Relaxed crystal structures

Be4Cr3N7 (R3), relaxed in r2SCAN:
{"group": "R3", "cell": {"a": 7.738, "c": 7.191}, "sites": [["Be", "3a", 0, 0, -0.01], ["Be", "9b", 0.4265, 0.1402, 0.0103], ["Cr", "9b", 0.5824, 0.8587, 0.0049], ["N", "3a", 0, 0, 0.2475], ["N", "9b", 0.4328, 0.1405, 0.2537], ["N", "9b", 0.5659, 0.8536, 0.2596]]}
